Relaxed structures from a DFT study of Ta at the Σ11 (113)[1-10] symmetric tilt grain boundary in fcc Ir

They can include metastable forms and reference structures, such as a clean host or a free molecule. Learned potentials proposed many of the starting structures, and made any amorphous part.

A periodic cell (Ir107Ta), relaxed in r2SCAN:
108
Lattice="11.5349 0 0 0 11.5349 0 0 0 11.5349" pbc="T T T"
Ir 3.846 0.001 0.001
Ta 7.689 0 0
Ir 11.533 -0.001 -0.001
Ir 1.922 1.921 0
Ir 5.768 1.922 0
Ir 9.612 1.921 0
Ir 7.69 3.842 0.001
Ir 0.022 3.868 0
Ir 3.822 3.869 -0.001
Ir 1.922 5.767 0
Ir 5.769 5.767 0
Ir 9.61 5.767 0
Ir 0.022 7.666 0.001
Ir 3.822 7.667 0
Ir 7.689 7.692 -0.001
Ir 1.922 9.613 0
Ir 5.767 9.613 0.001
Ir 9.611 9.613 0.001
Ir 1.922 0 1.921
Ir 5.766 0 1.923
Ir 9.613 -0.001 1.923
Ir 3.847 1.923 1.923
Ir 7.689 1.922 1.922
Ir 11.533 1.922 1.924
Ir 1.922 3.843 1.927
Ir 5.766 3.843 1.923
Ir 9.613 3.842 1.923
Ir 3.847 5.767 1.928
Ir 7.69 5.768 1.921
Ir 11.533 5.767 1.927
Ir 1.922 7.692 1.927
Ir 5.767 7.692 1.923
Ir 9.613 7.691 1.923
Ir 3.847 9.611 1.923
Ir 7.69 9.612 1.922
Ir 11.533 9.612 1.923
Ir 7.689 -0.001 3.843
Ir 1.922 1.927 3.844
Ir 5.766 1.924 3.843
Ir 9.613 1.922 3.844
Ir 3.846 3.843 3.844
Ir 11.533 3.843 3.843
Ir 1.922 5.767 3.848
Ir 5.762 5.768 3.843
Ir 9.617 5.767 3.844
Ir 3.846 7.691 3.843
Ir 11.533 7.692 3.843
Ir 1.922 9.607 3.844
Ir 5.766 9.612 3.843
Ir 9.612 9.612 3.844
Ir 0.022 0 3.868
Ir 3.822 0 3.868
Ir 7.689 3.868 3.868
Ir 7.69 7.667 3.868
Ir 1.922 0 5.768
Ir 5.769 0 5.767
Ir 9.61 0 5.768
Ir 3.846 1.927 5.768
Ir 7.69 1.921 5.768
Ir 11.533 1.927 5.768
Ir 1.922 3.846 5.768
Ir 5.763 3.843 5.768
Ir 9.617 3.843 5.768
Ir 0.002 5.767 5.767
Ir 3.842 5.768 5.768
Ir 7.689 5.767 5.768
Ir 1.922 7.688 5.768
Ir 5.762 7.692 5.768
Ir 9.617 7.691 5.767
Ir 3.846 9.608 5.768
Ir 7.689 9.614 5.768
Ir 11.533 9.608 5.768
Ir 0.022 0 7.667
Ir 3.822 -0.001 7.668
Ir 7.69 0 7.692
Ir 1.922 1.927 7.691
Ir 5.767 1.923 7.692
Ir 9.612 1.923 7.692
Ir 3.846 3.843 7.692
Ir 11.533 3.843 7.692
Ir 7.689 3.868 7.667
Ir 1.922 5.767 7.688
Ir 5.762 5.768 7.691
Ir 9.617 5.767 7.692
Ir 3.846 7.691 7.692
Ir 7.69 7.667 7.667
Ir 11.533 7.691 7.692
Ir 1.922 9.607 7.692
Ir 5.766 9.612 7.692
Ir 9.613 9.611 7.692
Ir 1.922 0 9.614
Ir 5.766 0 9.612
Ir 9.612 0 9.612
Ir 3.846 1.922 9.612
Ir 7.689 1.923 9.613
Ir 11.532 1.923 9.612
Ir 1.922 3.843 9.608
Ir 5.766 3.843 9.612
Ir 9.612 3.843 9.612
Ir 3.846 5.767 9.608
Ir 7.689 5.767 9.614
Ir 11.533 5.768 9.608
Ir 1.922 7.692 9.608
Ir 5.766 7.692 9.612
Ir 9.613 7.691 9.612
Ir 3.846 9.612 9.612
Ir 7.69 9.612 9.613
Ir 11.533 9.611 9.612

A periodic cell (Ir108Ta), relaxed in r2SCAN:
109
Lattice="11.5349 0 0 0 11.5349 0 0 0 11.5349" pbc="T T T"
Ir 0.019 0.057 0.055
Ir 0.02 3.788 0.057
Ta 1.403 1.923 1.926
Ir 4.003 1.922 1.92
Ir 7.707 1.923 1.923
Ir 10.647 1.922 1.917
Ir 5.786 3.853 1.921
Ir 9.536 4.082 1.923
Ir 2.001 4.237 1.92
Ir 3.961 5.818 1.921
Ir 7.642 5.8 1.92
Ir 11.519 5.818 1.921
Ir 1.945 7.69 1.921
Ir 5.785 7.69 1.921
Ir 9.606 7.691 1.921
Ir 3.961 9.563 1.922
Ir 7.64 9.58 1.921
Ir 11.519 9.564 1.921
Ir 2.001 11.143 1.92
Ir 9.533 11.298 1.922
Ir 5.786 11.528 1.921
Ir 0.019 0.059 3.786
Ir 5.787 1.923 3.85
Ir 0.019 3.789 3.788
Ir 3.848 3.851 3.849
Ir 7.696 7.69 3.85
Ir 3.847 11.531 3.849
Ir 7.697 3.851 3.851
Ir 1.935 5.811 3.907
Ir 5.785 5.781 3.859
Ir 9.614 5.793 3.863
Ir 0.006 7.69 3.855
Ir 3.861 7.691 3.854
Ir 1.934 9.569 3.907
Ir 5.785 9.6 3.86
Ir 9.615 9.588 3.863
Ir 7.698 11.529 3.851
Ir 9.537 1.924 4.079
Ir 2.002 1.923 4.238
Ir 3.962 1.923 5.817
Ir 7.642 1.922 5.797
Ir 11.519 1.922 5.816
Ir 1.935 3.911 5.811
Ir 5.785 3.862 5.78
Ir 9.614 3.866 5.791
Ir -0.001 5.779 5.776
Ir 3.861 5.779 5.777
Ir 7.703 5.776 5.773
Ir 1.927 7.689 5.778
Ir 5.78 7.69 5.777
Ir 9.621 7.69 5.763
Ir 0 9.602 5.777
Ir 3.86 9.601 5.778
Ir 7.704 9.606 5.773
Ir 1.933 11.471 5.809
Ir 5.784 11.519 5.78
Ir 9.615 11.515 5.791
Ir 1.946 1.924 7.689
Ir 5.786 1.923 7.688
Ir 9.604 1.922 7.689
Ir 0.006 3.856 7.688
Ir 3.861 3.855 7.689
Ir 7.696 3.853 7.688
Ir 1.928 5.78 7.689
Ir 5.779 5.779 7.689
Ir 9.623 5.765 7.688
Ir 0.004 7.691 7.689
Ir 3.847 7.689 7.688
Ir 7.715 7.691 7.688
Ir 1.928 9.601 7.689
Ir 5.781 9.602 7.688
Ir 9.622 9.616 7.688
Ir 0.005 11.525 7.689
Ir 3.86 11.525 7.689
Ir 7.696 11.53 7.687
Ir 3.961 1.924 9.562
Ir 7.641 1.923 9.577
Ir 11.52 1.925 9.562
Ir 1.933 3.909 9.568
Ir 5.786 3.862 9.597
Ir 9.615 3.865 9.586
Ir 0 5.779 9.6
Ir 3.859 5.78 9.599
Ir 7.702 5.775 9.604
Ir 1.93 7.691 9.598
Ir 5.781 7.69 9.599
Ir 9.623 7.692 9.614
Ir 0 9.602 9.6
Ir 3.86 9.601 9.598
Ir 7.702 9.606 9.605
Ir 1.933 11.472 9.568
Ir 5.785 11.519 9.597
Ir 9.613 11.515 9.585
Ir 2 1.923 11.144
Ir 9.534 1.922 11.295
Ir 5.787 1.923 11.527
Ir 3.848 3.85 11.528
Ir 7.699 3.851 11.527
Ir 1.935 5.813 11.471
Ir 5.785 5.781 11.517
Ir 9.615 5.793 11.514
Ir 0.004 7.691 11.521
Ir 3.86 7.69 11.524
Ir 7.696 7.69 11.527
Ir 1.935 9.57 11.469
Ir 5.784 9.6 11.517
Ir 9.614 9.589 11.514
Ir 3.849 11.53 11.528
Ir 7.697 11.53 11.527

A periodic cell (Ir153Ta), relaxed in r2SCAN with the first 21 atoms held:
154
Lattice="9.5158 -4.5086 0 0 9.0173 0 0 0 25.7641" pbc="T T T"
Ir 7.477 -2.276 0
Ir 0.68 2.233 0
Ir 3.399 2.233 0
Ir 6.117 2.233 0
Ir 8.836 2.233 0
Ir 2.039 6.741 0
Ir 4.758 6.741 0
Ir 2.039 0.203 1.291
Ir 4.758 0.203 1.291
Ir 7.477 0.203 1.291
Ir 0.68 4.712 1.291
Ir 3.399 4.712 1.291
Ir 6.117 4.712 1.291
Ir 8.836 4.712 1.291
Ir 2.039 0.203 24.473
Ir 4.758 0.203 24.473
Ir 7.477 0.203 24.473
Ir 0.68 4.712 24.473
Ir 3.399 4.712 24.473
Ir 6.117 4.712 24.473
Ir 8.836 4.712 24.473
Ir 6.122 -1.837 2.347
Ir 8.839 -1.84 2.338
Ir 2.042 2.67 2.34
Ir 4.76 2.669 2.338
Ir 7.477 2.671 2.347
Ir 0.681 7.178 2.342
Ir 3.402 7.178 2.342
Ir 0.68 0.621 3.555
Ir 3.396 0.621 3.555
Ir 6.115 0.621 3.554
Ir 8.837 0.62 3.555
Ir 2.038 5.128 3.557
Ir 4.755 5.128 3.555
Ir 7.477 5.129 3.554
Ir 4.757 -1.436 4.691
Ir 7.478 -1.436 4.691
Ir 0.682 3.073 4.692
Ir 3.394 3.074 4.691
Ir 6.114 3.073 4.691
Ir 8.836 3.072 4.691
Ir 2.039 7.58 4.693
Ir 8.84 -3.481 5.86
Ir 2.041 1.029 5.867
Ir 4.757 1.027 5.86
Ir 7.478 1.028 5.86
Ir 0.68 5.534 5.866
Ir 3.401 5.535 5.866
Ir 6.119 5.537 5.86
Ir 3.399 -1.024 7.013
Ir 6.115 -1.025 7.012
Ir 8.817 -1.027 6.989
Ir 2.038 3.491 7.023
Ir 4.775 3.481 6.988
Ir 7.476 3.484 7.011
Ir 0.677 7.993 7.013
Ir 7.477 -3.067 8.187
Ir 0.684 1.445 8.184
Ir 3.396 1.445 8.185
Ir 6.119 1.442 8.186
Ir 8.84 1.44 8.188
Ir 2.041 5.949 8.187
Ir 4.757 5.948 8.188
Ir 2.041 -0.645 9.315
Ir 4.764 -0.591 9.307
Ir 7.481 -0.61 9.32
Ir 0.69 3.891 9.329
Ir 3.391 3.892 9.329
Ir 6.116 3.898 9.321
Ir 8.833 3.918 9.307
Ir 6.115 -2.664 10.54
Ir 8.839 -2.661 10.532
Ir 4.753 1.847 10.531
Ir 7.477 1.844 10.54
Ir 0.676 6.351 10.547
Ir 3.399 6.351 10.545
Ir 2.038 1.849 10.551
Ir 0.683 -0.198 11.587
Ir 3.394 -0.2 11.588
Ir 6.091 -0.198 11.588
Ir 8.831 -0.214 11.589
Ta 2.039 4.307 11.639
Ir 4.763 4.295 11.589
Ir 7.502 4.31 11.589
Ir 4.759 -2.233 12.881
Ir 7.472 -2.226 12.882
Ir 0.647 2.266 12.877
Ir 3.437 2.265 12.877
Ir 6.126 2.283 12.882
Ir 8.841 2.276 12.88
Ir 2.042 6.81 12.888
Ir 0.683 -0.199 14.183
Ir 3.401 -0.198 14.184
Ir 6.114 -0.201 14.172
Ir 8.846 -0.196 14.175
Ir 2.041 4.344 14.192
Ir 4.752 4.313 14.174
Ir 7.485 4.308 14.172
Ir 6.118 -2.666 15.224
Ir 8.839 -2.662 15.231
Ir 2.039 1.85 15.218
Ir 4.756 1.847 15.231
Ir 7.477 1.843 15.224
Ir 0.678 6.352 15.234
Ir 3.401 6.351 15.235
Ir 2.041 -0.615 16.447
Ir 4.761 -0.614 16.444
Ir 7.476 -0.615 16.436
Ir 6.121 3.894 16.437
Ir 8.837 3.895 16.444
Ir 0.671 3.883 16.465
Ir 3.412 3.883 16.465
Ir 7.475 -3.066 17.581
Ir 0.679 1.439 17.579
Ir 3.399 1.439 17.579
Ir 6.12 1.443 17.582
Ir 8.835 1.442 17.578
Ir 2.039 5.947 17.582
Ir 4.76 5.951 17.579
Ir 3.4 -1.024 18.752
Ir 6.118 -1.022 18.751
Ir 8.835 -1.022 18.751
Ir 2.04 3.485 18.753
Ir 4.761 3.486 18.751
Ir 7.478 3.487 18.75
Ir 0.68 7.994 18.751
Ir 8.838 -3.482 19.901
Ir 2.041 1.026 19.901
Ir 4.76 1.027 19.901
Ir 7.479 1.027 19.903
Ir 0.681 5.535 19.903
Ir 3.401 5.535 19.902
Ir 6.119 5.535 19.902
Ir 4.76 -1.437 21.072
Ir 7.48 -1.436 21.07
Ir 0.682 3.072 21.073
Ir 3.401 3.072 21.073
Ir 6.118 3.073 21.07
Ir 8.837 3.072 21.071
Ir 2.041 7.58 21.073
Ir 0.68 0.62 22.208
Ir 3.4 0.62 22.208
Ir 6.118 0.619 22.208
Ir 8.837 0.62 22.209
Ir 2.04 5.129 22.208
Ir 4.759 5.13 22.208
Ir 7.477 5.129 22.208
Ir 6.119 -1.839 23.425
Ir 8.838 -1.838 23.423
Ir 2.041 2.671 23.423
Ir 4.76 2.67 23.423
Ir 7.479 2.67 23.425
Ir 0.681 7.179 23.422
Ir 3.4 7.179 23.422

A periodic cell (Ir153Ta), relaxed in r2SCAN with the first 21 atoms held:
154
Lattice="9.5158 -4.5086 0 0 9.0173 0 0 0 25.7641" pbc="T T T"
Ir 7.477 -2.276 0
Ir 0.68 2.233 0
Ir 3.399 2.233 0
Ir 6.117 2.233 0
Ir 8.836 2.233 0
Ir 2.039 6.741 0
Ir 4.758 6.741 0
Ir 2.039 0.203 1.291
Ir 4.758 0.203 1.291
Ir 7.477 0.203 1.291
Ir 0.68 4.712 1.291
Ir 3.399 4.712 1.291
Ir 6.117 4.712 1.291
Ir 8.836 4.712 1.291
Ir 2.039 0.203 24.473
Ir 4.758 0.203 24.473
Ir 7.477 0.203 24.473
Ir 0.68 4.712 24.473
Ir 3.399 4.712 24.473
Ir 6.117 4.712 24.473
Ir 8.836 4.712 24.473
Ir 6.12 -1.839 2.341
Ir 8.839 -1.838 2.342
Ir 2.042 2.671 2.34
Ir 4.76 2.671 2.341
Ir 7.479 2.671 2.341
Ir 0.682 7.178 2.341
Ir 3.401 7.179 2.342
Ir 0.679 0.621 3.553
Ir 3.397 0.621 3.553
Ir 6.116 0.621 3.553
Ir 8.831 0.622 3.557
Ir 2.039 5.13 3.557
Ir 4.757 5.13 3.556
Ir 7.479 5.131 3.556
Ir 4.757 -1.435 4.693
Ir 7.476 -1.435 4.69
Ir 0.68 3.075 4.691
Ir 3.398 3.072 4.693
Ir 6.116 3.074 4.692
Ir 8.836 3.073 4.69
Ir 2.039 7.582 4.692
Ir 8.837 -3.48 5.86
Ir 2.042 1.028 5.86
Ir 4.758 1.028 5.86
Ir 7.478 1.028 5.861
Ir 0.682 5.536 5.861
Ir 3.4 5.535 5.862
Ir 6.119 5.536 5.861
Ir 3.398 -1.021 7.017
Ir 6.116 -1.022 7.009
Ir 8.834 -1.02 7.013
Ir 2.037 3.485 7.014
Ir 4.758 3.486 7.013
Ir 7.478 3.489 7.012
Ir 0.68 7.996 7.008
Ir 7.478 -3.071 8.185
Ir 0.666 1.441 8.157
Ir 3.4 1.444 8.185
Ir 6.134 1.44 8.157
Ir 8.838 1.439 8.184
Ir 2.038 5.949 8.184
Ir 4.761 5.949 8.184
Ir 2.042 -0.611 9.322
Ir 4.758 -0.612 9.322
Ir 7.478 -0.613 9.327
Ir 0.684 3.895 9.324
Ir 3.4 3.884 9.32
Ir 6.116 3.895 9.324
Ir 8.839 3.895 9.327
Ir 8.839 -2.659 10.536
Ir 6.132 -2.638 10.523
Ir 2.037 1.846 10.543
Ir 4.756 1.847 10.541
Ir 7.471 1.85 10.536
Ir 3.397 6.322 10.514
Ir 0.662 6.378 10.524
Ir 0.687 -0.187 11.591
Ir 3.398 -0.207 11.591
Ir 6.108 -0.187 11.592
Ir 8.841 -0.194 11.591
Ir 2.054 4.312 11.589
Ir 4.742 4.31 11.589
Ir 7.471 4.314 11.59
Ir 4.761 -2.235 12.88
Ir 7.446 -2.229 12.88
Ta 3.401 2.237 12.882
Ir 0.667 2.294 12.88
Ir 6.135 2.295 12.88
Ir 8.872 2.28 12.881
Ir 2.042 6.783 12.88
Ir 0.691 -0.19 14.173
Ir 3.402 -0.21 14.173
Ir 6.112 -0.189 14.172
Ir 8.844 -0.197 14.173
Ir 2.059 4.306 14.175
Ir 4.745 4.309 14.175
Ir 7.475 4.312 14.172
Ir 8.84 -2.661 15.226
Ir 6.135 -2.64 15.238
Ir 2.04 1.845 15.221
Ir 4.76 1.845 15.22
Ir 7.473 1.848 15.226
Ir 3.399 6.32 15.248
Ir 0.663 6.376 15.238
Ir 2.042 -0.612 16.441
Ir 4.758 -0.612 16.441
Ir 7.478 -0.614 16.437
Ir 0.685 3.894 16.439
Ir 3.401 3.884 16.444
Ir 6.116 3.893 16.439
Ir 8.839 3.895 16.437
Ir 7.477 -3.071 17.579
Ir 0.665 1.44 17.605
Ir 3.399 1.443 17.578
Ir 6.133 1.439 17.606
Ir 8.836 1.437 17.578
Ir 2.038 5.949 17.579
Ir 4.761 5.948 17.579
Ir 3.4 -1.022 18.746
Ir 2.039 3.485 18.75
Ir 4.761 3.485 18.75
Ir 6.118 -1.023 18.755
Ir 8.835 -1.021 18.751
Ir 7.479 3.488 18.751
Ir 0.681 7.995 18.755
Ir 8.838 -3.482 19.902
Ir 2.043 1.027 19.903
Ir 4.758 1.027 19.903
Ir 7.479 1.027 19.903
Ir 0.682 5.536 19.902
Ir 3.4 5.534 19.901
Ir 6.119 5.535 19.901
Ir 4.76 -1.437 21.071
Ir 7.479 -1.437 21.074
Ir 0.683 3.073 21.073
Ir 3.401 3.071 21.071
Ir 6.119 3.072 21.072
Ir 8.839 3.071 21.074
Ir 2.042 7.581 21.071
Ir 0.681 0.619 22.21
Ir 3.4 0.62 22.21
Ir 6.118 0.62 22.209
Ir 8.834 0.62 22.207
Ir 2.04 5.128 22.207
Ir 4.759 5.128 22.207
Ir 7.481 5.13 22.207
Ir 6.12 -1.839 23.423
Ir 8.839 -1.837 23.423
Ir 2.042 2.671 23.424
Ir 4.761 2.671 23.423
Ir 7.478 2.671 23.422
Ir 0.681 7.178 23.424
Ir 3.401 7.179 23.421

A periodic cell (Ir153Ta), relaxed in r2SCAN with the first 21 atoms held:
154
Lattice="9.5158 -4.5086 0 0 9.0173 0 0 0 25.7641" pbc="T T T"
Ir 7.477 -2.276 0
Ir 0.68 2.233 0
Ir 3.399 2.233 0
Ir 6.117 2.233 0
Ir 8.836 2.233 0
Ir 2.039 6.741 0
Ir 4.758 6.741 0
Ir 2.039 0.203 1.291
Ir 4.758 0.203 1.291
Ir 7.477 0.203 1.291
Ir 0.68 4.712 1.291
Ir 3.399 4.712 1.291
Ir 6.117 4.712 1.291
Ir 8.836 4.712 1.291
Ir 2.039 0.203 24.473
Ir 4.758 0.203 24.473
Ir 7.477 0.203 24.473
Ir 0.68 4.712 24.473
Ir 3.399 4.712 24.473
Ir 6.117 4.712 24.473
Ir 8.836 4.712 24.473
Ir 6.119 -1.839 2.338
Ir 8.84 -1.838 2.341
Ir 2.042 2.669 2.342
Ir 4.76 2.67 2.341
Ir 7.481 2.669 2.338
Ir 0.683 7.179 2.342
Ir 3.401 7.179 2.342
Ir 0.679 0.622 3.554
Ir 3.396 0.622 3.554
Ir 6.116 0.621 3.554
Ir 8.836 0.62 3.554
Ir 2.038 5.129 3.556
Ir 4.757 5.129 3.555
Ir 7.476 5.13 3.554
Ir 4.757 -1.436 4.69
Ir 7.475 -1.434 4.691
Ir 0.679 3.072 4.695
Ir 3.399 3.072 4.695
Ir 6.118 3.075 4.69
Ir 8.836 3.072 4.69
Ir 2.039 7.582 4.697
Ir 8.822 -3.485 5.839
Ir 4.774 1.024 5.84
Ir 2.041 1.031 5.868
Ir 7.479 1.026 5.863
Ir 0.679 5.536 5.864
Ir 3.402 5.535 5.864
Ir 6.118 5.535 5.864
Ir 3.397 -1.017 7.012
Ir 6.118 -1.022 7.019
Ir 8.835 -1.023 7.016
Ir 2.037 3.488 7.018
Ir 4.756 3.485 7.016
Ir 7.474 3.487 7.019
Ir 0.679 8.001 7.013
Ir 7.481 -3.066 8.189
Ir 0.683 1.442 8.188
Ir 3.398 1.44 8.188
Ir 6.115 1.443 8.189
Ir 8.83 1.462 8.177
Ir 2.041 5.93 8.175
Ir 4.766 5.97 8.177
Ir 2.041 -0.618 9.325
Ir 4.753 -0.609 9.328
Ir 7.477 -0.612 9.328
Ir 0.678 3.889 9.319
Ir 3.403 3.888 9.32
Ir 6.12 3.896 9.327
Ir 8.843 3.899 9.328
Ir 6.081 -2.663 10.544
Ir 8.833 -2.665 10.538
Ir 4.758 1.844 10.537
Ir 7.509 1.846 10.543
Ir 0.687 6.352 10.543
Ir 3.387 6.35 10.544
Ta 2.038 1.846 10.559
Ir 0.676 -0.202 11.589
Ir 3.401 -0.202 11.589
Ir 6.118 -0.2 11.592
Ir 8.842 -0.204 11.591
Ir 2.039 4.303 11.59
Ir 4.752 4.303 11.592
Ir 7.476 4.309 11.592
Ir 7.483 -2.231 12.886
Ir 8.827 2.24 12.903
Ir 0.686 2.293 12.897
Ir 3.398 2.293 12.896
Ir 6.117 2.277 12.886
Ir 2.042 6.82 12.901
Ir 4.774 6.751 12.903
Ir 0.675 -0.197 14.17
Ir 3.408 -0.197 14.17
Ir 6.12 -0.202 14.172
Ir 8.833 -0.201 14.175
Ir 2.041 4.309 14.177
Ir 4.766 4.307 14.176
Ir 7.479 4.308 14.172
Ir 6.119 -2.667 15.235
Ir 8.825 -2.674 15.246
Ir 2.039 1.843 15.223
Ir 4.77 1.835 15.246
Ir 7.476 1.841 15.234
Ir 0.681 6.352 15.223
Ir 3.399 6.352 15.221
Ir 2.041 -0.618 16.441
Ir 4.76 -0.62 16.443
Ir 7.477 -0.618 16.445
Ir 0.681 3.89 16.444
Ir 3.4 3.89 16.444
Ir 6.12 3.891 16.445
Ir 8.838 3.888 16.442
Ir 7.477 -3.07 17.582
Ir 0.681 1.437 17.58
Ir 3.398 1.437 17.579
Ir 6.118 1.439 17.583
Ir 8.838 1.437 17.582
Ir 2.039 5.947 17.581
Ir 4.757 5.946 17.581
Ir 3.399 -1.024 18.75
Ir 2.04 3.484 18.75
Ir 0.681 7.993 18.749
Ir 6.118 -1.024 18.752
Ir 8.838 -1.025 18.751
Ir 4.758 3.483 18.751
Ir 7.478 3.484 18.752
Ir 8.838 -3.484 19.904
Ir 2.041 1.026 19.901
Ir 4.759 1.025 19.904
Ir 7.477 1.026 19.9
Ir 0.682 5.534 19.901
Ir 3.402 5.534 19.901
Ir 6.121 5.535 19.899
Ir 4.761 -1.439 21.071
Ir 7.48 -1.438 21.071
Ir 0.683 3.07 21.071
Ir 3.4 3.071 21.071
Ir 6.12 3.071 21.072
Ir 8.839 3.07 21.071
Ir 2.042 7.579 21.07
Ir 0.68 0.619 22.209
Ir 3.4 0.619 22.209
Ir 6.118 0.62 22.206
Ir 8.838 0.619 22.209
Ir 2.04 5.128 22.208
Ir 4.758 5.128 22.209
Ir 7.477 5.128 22.207
Ir 6.119 -1.838 23.423
Ir 8.839 -1.838 23.422
Ir 2.042 2.67 23.423
Ir 4.76 2.67 23.422
Ir 7.479 2.67 23.423
Ir 0.682 7.178 23.423
Ir 3.4 7.178 23.422

A periodic cell (Ir153Ta), relaxed in r2SCAN with the first 21 atoms held:
154
Lattice="9.5158 -4.5086 0 0 9.0173 0 0 0 25.7641" pbc="T T T"
Ir 7.477 -2.276 0
Ir 0.68 2.233 0
Ir 3.399 2.233 0
Ir 6.117 2.233 0
Ir 8.836 2.233 0
Ir 2.039 6.741 0
Ir 4.758 6.741 0
Ir 2.039 0.203 1.291
Ir 4.758 0.203 1.291
Ir 7.477 0.203 1.291
Ir 0.68 4.712 1.291
Ir 3.399 4.712 1.291
Ir 6.117 4.712 1.291
Ir 8.836 4.712 1.291
Ir 2.039 0.203 24.473
Ir 4.758 0.203 24.473
Ir 7.477 0.203 24.473
Ir 0.68 4.712 24.473
Ir 3.399 4.712 24.473
Ir 6.117 4.712 24.473
Ir 8.836 4.712 24.473
Ir 6.119 -1.838 2.341
Ir 8.839 -1.839 2.34
Ir 2.043 2.67 2.34
Ir 4.758 2.67 2.339
Ir 7.478 2.67 2.34
Ir 0.682 7.179 2.341
Ir 3.401 7.178 2.341
Ir 0.681 0.621 3.553
Ir 3.398 0.621 3.56
Ir 6.114 0.621 3.554
Ir 8.834 0.625 3.555
Ir 2.038 5.128 3.558
Ir 4.757 5.129 3.558
Ir 7.477 5.133 3.555
Ir 4.758 -1.436 4.694
Ir 7.475 -1.437 4.693
Ir 0.664 3.072 4.669
Ir 3.398 3.078 4.696
Ir 6.131 3.072 4.668
Ir 8.836 3.071 4.693
Ir 2.038 7.581 4.694
Ir 8.837 -3.478 5.866
Ir 2.043 1.033 5.865
Ir 4.755 1.034 5.865
Ir 7.478 1.03 5.866
Ir 0.683 5.539 5.866
Ir 3.4 5.534 5.866
Ir 6.117 5.538 5.867
Ir 3.397 -1.052 7.004
Ir 6.124 -0.994 7.001
Ir 8.836 -1.019 7.012
Ir 2.037 3.485 7.018
Ir 4.757 3.485 7.018
Ir 7.473 3.49 7.012
Ir 0.669 8.023 7.001
Ir 7.478 -3.066 8.187
Ir 0.684 1.448 8.188
Ir 3.4 1.443 8.196
Ir 6.115 1.448 8.188
Ir 8.838 1.443 8.186
Ir 2.044 5.945 8.192
Ir 4.755 5.946 8.192
Ir 2.045 -0.614 9.328
Ir 4.755 -0.614 9.327
Ir 7.446 -0.617 9.323
Ir 0.679 3.894 9.321
Ta 3.399 3.9 9.347
Ir 6.12 3.894 9.32
Ir 8.869 3.892 9.324
Ir 6.115 -2.674 10.535
Ir 8.837 -2.671 10.538
Ir 7.472 1.837 10.537
Ir 0.679 6.344 10.535
Ir 3.397 6.354 10.547
Ir 2.037 1.852 10.551
Ir 4.757 1.852 10.55
Ir 0.674 -0.227 11.604
Ir 3.398 -0.167 11.611
Ir 6.123 -0.227 11.603
Ir 8.827 -0.206 11.587
Ir 2.01 4.322 11.604
Ir 4.788 4.323 11.605
Ir 7.485 4.302 11.587
Ir 4.76 -2.232 12.883
Ir 7.475 -2.228 12.881
Ir 0.678 2.279 12.888
Ir 3.402 2.283 12.878
Ir 6.124 2.278 12.888
Ir 8.843 2.28 12.882
Ir 2.043 6.785 12.884
Ir 0.681 -0.2 14.18
Ir 3.401 -0.208 14.181
Ir 6.121 -0.2 14.179
Ir 8.841 -0.201 14.175
Ir 2.049 4.301 14.194
Ir 4.752 4.3 14.194
Ir 7.477 4.308 14.175
Ir 6.119 -2.671 15.23
Ir 8.834 -2.669 15.225
Ir 2.038 1.838 15.229
Ir 4.76 1.838 15.229
Ir 7.48 1.839 15.225
Ir 0.68 6.347 15.23
Ir 3.399 6.348 15.227
Ir 2.04 -0.619 16.444
Ir 4.76 -0.619 16.443
Ir 7.479 -0.619 16.443
Ir 0.679 3.889 16.445
Ir 6.121 3.889 16.445
Ir 8.837 3.89 16.444
Ir 3.401 3.888 16.456
Ir 7.477 -3.071 17.581
Ir 0.679 1.438 17.579
Ir 3.399 1.436 17.581
Ir 6.119 1.438 17.58
Ir 8.836 1.438 17.58
Ir 2.039 5.948 17.582
Ir 4.759 5.948 17.581
Ir 2.04 3.483 18.75
Ir 4.759 3.483 18.75
Ir 3.399 -1.025 18.752
Ir 6.119 -1.025 18.751
Ir 8.837 -1.026 18.752
Ir 7.477 3.483 18.752
Ir 0.68 7.992 18.751
Ir 8.838 -3.483 19.9
Ir 2.041 1.025 19.901
Ir 4.76 1.025 19.902
Ir 7.479 1.025 19.9
Ir 0.682 5.533 19.901
Ir 3.4 5.533 19.902
Ir 6.119 5.533 19.901
Ir 4.76 -1.438 21.07
Ir 7.479 -1.438 21.073
Ir 0.681 3.07 21.073
Ir 3.401 3.07 21.072
Ir 6.12 3.07 21.073
Ir 8.838 3.07 21.073
Ir 2.041 7.579 21.07
Ir 0.68 0.619 22.208
Ir 3.4 0.619 22.208
Ir 6.119 0.619 22.208
Ir 8.837 0.619 22.208
Ir 2.04 5.128 22.208
Ir 4.759 5.128 22.208
Ir 7.477 5.128 22.208
Ir 6.118 -1.838 23.421
Ir 8.838 -1.839 23.424
Ir 2.041 2.669 23.422
Ir 4.76 2.67 23.422
Ir 7.479 2.669 23.425
Ir 0.683 7.179 23.421
Ir 3.401 7.178 23.423
